Relaxed structures: C2/m Nb6C5(11-1) on P3221 SiO2(10-10)

3 cells of Nb6C5(11-1) on 4 of SiO2(10-10), with [112] along [1-21-3]; the film is strained by +3.1% and +2.7% in the plane and −1.5% along its normal. The learned potential PET-MAD placed the film on the substrate, for up to three pairs of terminations. DFT then relaxed up to 6 Å on each side of the interface, with the rest of the substrate held and the rest of the film rigid, and the same atoms of each slab alone.

The strained slab of C2/m Nb6C5(11-1) alone (45 C and 54 Nb atoms), relaxed in r2SCAN+rVV10:
99
Lattice="4.874 5.3827 0 -9.748 10.7655 0 0 0 24" pbc="T T F"
C 1.046 4.514 6.499
C -7.078 9.896 6.499
C -0.579 9.897 6.499
Nb -0.493 3.307 7.197
Nb -2.118 8.69 7.197
Nb -3.742 14.072 7.197
Nb 2.552 3.26 7.261
Nb -5.572 8.642 7.261
Nb 0.927 8.642 7.261
C -3.833 7.286 7.624
C 2.666 7.286 7.624
C -5.458 12.669 7.624
C 1.007 1.928 7.749
C -0.617 7.311 7.749
C -2.242 12.694 7.749
Nb 1.058 5.729 8.127
Nb -7.065 11.112 8.127
Nb -0.567 11.112 8.127
Nb -2.259 5.975 8.481
Nb 4.24 5.975 8.481
Nb -3.883 11.358 8.481
C -3.873 4.377 9.018
C -0.612 4.394 9.016
C 2.626 4.377 9.018
C -8.735 9.777 9.016
C -5.498 9.76 9.018
C -2.236 9.777 9.016
Nb -2.198 3.035 9.69
Nb -3.822 8.418 9.69
Nb -5.447 13.801 9.69
Nb 0.938 3.041 9.761
Nb -7.185 8.423 9.761
Nb -0.687 8.423 9.761
C -0.629 1.471 10.361
C -2.254 6.854 10.361
C -3.879 12.236 10.361
Nb -3.82 5.267 11.047
Nb 2.678 5.267 11.047
Nb -5.445 10.65 11.047
Nb -0.681 5.293 11.098
Nb -8.805 10.676 11.098
Nb -2.306 10.676 11.098
C -2.247 3.958 11.719
C 0.991 3.961 11.728
C -7.133 9.344 11.728
C -3.872 9.341 11.719
C -0.634 9.344 11.728
C -5.497 14.724 11.719
Nb -0.631 2.423 12.258
Nb -2.255 7.806 12.258
Nb -3.88 13.188 12.258
Nb -5.505 7.94 12.473
Nb 0.993 7.94 12.473
Nb -7.13 13.322 12.473
C -3.886 6.391 13.006
C -0.629 6.405 13.005
C 2.613 6.391 13.006
C -8.752 11.788 13.005
C -5.511 11.774 13.006
C -2.253 11.788 13.005
Nb 1.038 5.033 13.642
Nb -7.086 10.415 13.642
Nb -0.587 10.415 13.642
Nb -2.305 5.048 13.704
Nb 4.194 5.048 13.704
Nb -3.929 10.431 13.704
C 2.614 3.485 14.362
C -5.509 8.867 14.362
C 0.989 8.867 14.362
Nb 1.04 1.911 14.982
Nb -3.937 7.311 15.008
Nb -0.584 7.294 14.982
Nb 2.562 7.311 15.008
Nb -5.562 12.693 15.008
Nb -2.209 12.677 14.982
C -2.263 5.953 15.711
C 0.986 5.952 15.715
C 4.236 5.953 15.711
C -7.138 11.335 15.715
C -3.888 11.335 15.711
C -0.639 11.335 15.715
Nb -3.89 4.37 16.242
Nb 2.609 4.37 16.242
Nb -5.514 9.753 16.242
Nb -0.634 4.464 16.363
Nb -8.758 9.847 16.363
Nb -2.259 9.847 16.363
C -2.27 3.05 17.06
C 0.991 3.07 17.066
C -3.894 8.433 17.06
C -7.133 8.453 17.066
C -0.634 8.453 17.066
C -5.519 13.816 17.06
Nb -0.622 1.732 17.422
Nb -2.247 7.115 17.422
Nb -3.871 12.498 17.422
Nb -5.533 7.095 17.488
Nb 0.966 7.095 17.488
Nb -7.158 12.477 17.488
